Relaxed structures: GaAs/Al0.9375Ga0.0625As on GaAs(110)

Each layer is strained to the substrate's lattice, and an alloy is one quasirandom cell.

A superlattice of the two layers (Al30As64Ga34), relaxed in r2SCAN:
128
Lattice="7.9917 0 0 0 11.302 0 0 0 32.0336" pbc="T T T"
Ga 0 0.001 0.993
Ga 3.996 0.001 0.993
As 1.998 4.239 0.989
As 5.994 4.238 0.99
Ga 3.997 5.653 0.994
Ga 7.991 5.653 0.994
As 1.998 9.889 0.991
As 5.994 9.889 0.991
As -0.001 1.414 2.991
As 3.997 1.414 2.991
Ga 1.998 2.828 2.99
Ga 5.994 2.828 2.991
As 0 7.066 2.991
As 3.996 7.066 2.991
Ga 1.998 8.478 2.991
Ga 5.994 8.477 2.99
Ga 0 0.001 4.989
Ga 3.996 0.001 4.989
As 1.998 4.238 4.99
As 5.994 4.239 4.99
Ga 0 5.652 4.989
Ga 3.996 5.652 4.989
As 1.998 9.89 4.99
As 5.994 9.89 4.989
As 0 1.413 6.988
As 3.996 1.413 6.988
Ga 1.998 2.826 6.988
Ga 5.994 2.826 6.988
As 0 7.064 6.988
As 3.996 7.064 6.988
Ga 1.998 8.477 6.988
Ga 5.994 8.477 6.988
Ga 0 0.001 8.988
Ga 3.996 0.001 8.988
As 1.998 4.238 8.988
As 5.994 4.238 8.988
Ga 0 5.652 8.988
Ga 3.996 5.652 8.988
As 1.998 9.889 8.988
As 5.994 9.889 8.988
As 0 1.413 10.988
As 3.996 1.413 10.988
Ga 1.998 2.827 10.989
Ga 5.994 2.827 10.989
As 0 7.064 10.988
As 3.996 7.064 10.988
Ga 1.998 8.478 10.989
Ga 5.994 8.478 10.989
Ga 0 0.003 12.989
Ga 3.996 0.003 12.989
As 1.998 4.24 12.99
As 5.994 4.24 12.99
Ga 0 5.654 12.989
Ga 3.996 5.654 12.989
As 1.998 9.891 12.99
As 5.994 9.891 12.99
As 0 1.411 14.993
As 3.996 1.411 14.993
Ga 1.998 2.828 14.989
Ga 5.994 2.828 14.989
As 0 7.062 14.993
As 3.996 7.062 14.993
Ga 1.998 8.478 14.989
Ga 5.994 8.479 14.989
Al 0 -0.001 16.994
Al 3.996 -0.001 16.994
As 1.998 4.238 16.997
As 5.994 4.238 16.997
Al 0 5.65 16.995
Al 3.996 5.65 16.995
As 1.998 9.889 16.997
As 5.994 9.889 16.998
As 0 1.409 19
As 3.996 1.409 19
Al 1.998 2.825 19
Al 5.994 2.824 18.999
As 0 7.061 18.999
As 3.996 7.061 18.999
Al 1.998 8.476 18.999
Al 5.994 8.474 18.999
Al 0.001 0 21.006
Al 3.995 0 21.006
As 1.998 4.238 21.004
As 5.994 4.236 21.003
Al 3.997 5.652 21.004
Al 7.99 5.652 21.004
As 1.998 9.888 21.003
As 5.994 9.89 21.001
As 0 1.412 23.009
As 3.996 1.412 23.009
Al 1.998 2.827 23.009
Al 5.994 2.826 23.009
As 0.004 7.06 23.009
As 3.992 7.06 23.009
Al 1.998 8.481 23.009
Ga 5.994 8.477 23.007
Al 0.001 0 25.012
Al 3.995 0 25.012
As 1.998 4.238 25.012
As 5.994 4.236 25.013
Al 3.997 5.652 25.014
Al 7.99 5.652 25.014
As 1.998 9.888 25.014
As 5.994 9.889 25.016
As 3.997 1.41 27.018
As 7.991 1.41 27.018
Al 1.998 2.826 27.017
Al 5.994 2.826 27.017
As 0 7.062 27.018
As 3.996 7.062 27.018
Al 1.998 8.477 27.018
Al 5.994 8.474 27.017
As 1.998 4.237 29.022
As 5.994 4.235 29.021
Al 3.997 5.65 29.021
Al 7.99 5.65 29.021
As 1.998 9.887 29.021
As 5.994 9.889 29.018
Al 0 11.301 29.023
Al 3.995 11.301 29.023
As 0 1.413 31.023
As 3.996 1.413 31.023
Al 1.998 2.824 31.025
Al 5.994 2.824 31.025
As 0.003 7.062 31.023
As 3.993 7.062 31.023
Al 1.998 8.48 31.025
Ga 5.994 8.475 31.025
